Relaxed crystal structures

Ba2MnSiO6 (Pmc21), relaxed in r2SCAN+U:
{"group": "Pmc2_1", "cell": {"a": 5.715, "b": 11.28, "c": 4.739}, "sites": [["Ba", "2b", 0.5, 0.1383, 0.25], ["Ba", "2a", 0, 0.3108, 0.691], ["Mn", "2a", 0, 0.0016, 0.0257], ["Si", "2b", 0.5, 0.42, 0.1066], ["O", "2a", 0, 0.1273, 0.2831], ["O", "4c", 0.2237, 0.0698, 0.7739], ["O", "4c", 0.2668, 0.3468, 0.176], ["O", "2b", 0.5, 0.5523, 0.2598]]}

SrMnSi2O6 (C2/c), relaxed in r2SCAN+U:
{"group": "C2/c", "cell": {"a": 9.999, "b": 9.43, "c": 5.293, "beta": 103.77}, "sites": [["Sr", "4e", 0, 0.306, 0.25], ["Mn", "4e", 0, 0.903, 0.25], ["Si", "8f", 0.2835, 0.0897, 0.2199], ["O", "8f", 0.1186, 0.0844, 0.1479], ["O", "8f", 0.3562, 0.2387, 0.299], ["O", "8f", 0.3442, 0.0159, 0.9814]]}

Cs3MnSiO5 (Pmc21), relaxed in r2SCAN+U:
{"group": "Pmc2_1", "cell": {"a": 6.42, "b": 12.88, "c": 5.229}, "sites": [["Cs", "2b", 0.5, 0.405, 0.8476], ["Cs", "2a", 0, 0.2554, 0.75], ["Cs", "2b", 0.5, 0.1373, 0.3098], ["Mn", "2a", 0, -0.0004, -0.0573], ["Si", "2a", 0, 0.4242, 0.2638], ["O", "4c", 0.1974, 0.0333, 0.6925], ["O", "4c", 0.2123, 0.359, 0.2975], ["O", "2a", 0, 0.5246, 0.4677]]}

Pb2MnSiO6 (C2/c), relaxed in r2SCAN+U:
{"group": "C2/c", "cell": {"a": 6.25, "b": 16.591, "c": 5.645, "beta": 107.77}, "sites": [["Pb", "8f", 0.3299, 0.1424, -0.0721], ["Mn", "4a", 0, 0, 0], ["Si", "4e", 0, 0.174, 0.25], ["O", "8f", 0.2097, -0.0022, 0.3206], ["O", "8f", -0.0284, 0.1172, -0.0023], ["O", "8f", 0.224, 0.2239, 0.2522]]}

Ra2MnSiO6 (Pmc21), relaxed in r2SCAN+U:
{"group": "Pmc2_1", "cell": {"a": 5.841, "b": 11.529, "c": 4.782}, "sites": [["Ra", "2b", 0.5, 0.1384, 0.25], ["Ra", "2a", 0, 0.3137, 0.6901], ["Mn", "2a", 0, 0.0013, 0.0165], ["Si", "2b", 0.5, 0.4219, 0.1141], ["O", "2a", 0, 0.1247, 0.272], ["O", "4c", 0.2185, 0.0681, 0.7651], ["O", "4c", 0.2708, 0.3505, 0.1817], ["O", "2b", 0.5, 0.5504, 0.2706]]}

K2MnSiO5 (P21), relaxed in r2SCAN+U:
{"group": "P2_1", "cell": {"a": 7.453, "b": 4.979, "c": 7.172, "beta": 112.74}, "sites": [["K", "2a", 0.3974, 0.25, 0.3491], ["K", "2a", 0.1215, 0.8083, 0.5135], ["Mn", "2a", 0.001, -0.0317, -0.0002], ["Si", "2a", 0.3754, 0.2509, -0.1073], ["O", "2a", 0.1857, 0.2225, -0.0405], ["O", "2a", 0.0186, 0.2154, 0.2021], ["O", "2a", -0.1776, 0.2186, -0.1723], ["O", "2a", 0.3149, 0.3365, -0.3355], ["O", "2a", 0.5273, 0.4489, 0.065]]}

BaMnSi2O6 (C2/c), relaxed in r2SCAN+U:
{"group": "C2/c", "cell": {"a": 10.06, "b": 9.809, "c": 5.326, "beta": 102.58}, "sites": [["Ba", "4e", 0, 0.3045, 0.25], ["Mn", "4e", 0, 0.9023, 0.25], ["Si", "8f", 0.2802, 0.0864, 0.201], ["O", "8f", 0.117, 0.0744, 0.1366], ["O", "8f", 0.3505, 0.2317, 0.2653], ["O", "8f", 0.3391, 0.0105, 0.9653]]}

KMnSi2O6 (C2/c), relaxed in r2SCAN+U:
{"group": "C2/c", "cell": {"a": 9.596, "b": 8.952, "c": 5.404, "beta": 102.23}, "sites": [["K", "4e", 0, 0.3027, 0.25], ["Mn", "4e", 0, 0.8985, 0.25], ["Si", "8f", 0.2888, 0.0849, 0.2164], ["O", "8f", 0.1168, 0.0615, 0.1492], ["O", "8f", 0.3536, 0.2511, 0.2677], ["O", "8f", 0.3486, 0.0099, 0.9807]]}

PbMnSi2O6 (C2/c), relaxed in r2SCAN+U:
{"group": "C2/c", "cell": {"a": 10.108, "b": 9.433, "c": 5.352, "beta": 104.1}, "sites": [["Pb", "4e", 0, 0.2947, 0.25], ["Mn", "4e", 0, 0.8989, 0.25], ["Si", "8f", 0.2814, 0.0886, 0.222], ["O", "8f", 0.1158, 0.0858, 0.1483], ["O", "8f", 0.3544, 0.2384, 0.2961], ["O", "8f", 0.3342, 0.0156, 0.9808]]}

BaMnSi2O6 (I4/m), relaxed in r2SCAN+U:
{"group": "I4/m", "cell": {"a": 7.289, "c": 10.978}, "sites": [["Ba", "4d", 0, 0.5, 0.25], ["Mn", "4e", 0, 0, 0.1345], ["Si", "8h", 0.2614, 0.2968, 0], ["O", "8h", 0.2416, 0.5209, 0], ["O", "16i", 0.1709, 0.224, 0.1243]]}

BaMnSi2O6 (Fdd2), relaxed in r2SCAN+U:
{"group": "Fdd2", "cell": {"a": 22.607, "b": 7.454, "c": 7.693}, "sites": [["Ba", "8a", 0, 0, 0.42], ["Mn", "8a", 0, 0, -0.043], ["Si", "16b", 0.0871, -0.2835, 0.1979], ["O", "16b", 0.0253, -0.2037, 0.1232], ["O", "16b", 0.0739, 0.0641, -0.1656], ["O", "16b", 0.1243, -0.1128, 0.2819]]}
